Relaxed crystal structures

Co14Al (P42/mnm), relaxed in r2SCAN:
{"group": "P4_2/mnm", "cell": {"a": 8.554, "c": 4.519}, "sites": [["Co", "4f", 0.4017, 0.4017, 0], ["Co", "8i", 0.0674, 0.7319, 0], ["Co", "8i", 0.1342, 0.4639, 0], ["Co", "8j", 0.1836, 0.1836, 0.2508], ["Al", "2a", 0, 0, 0]]}
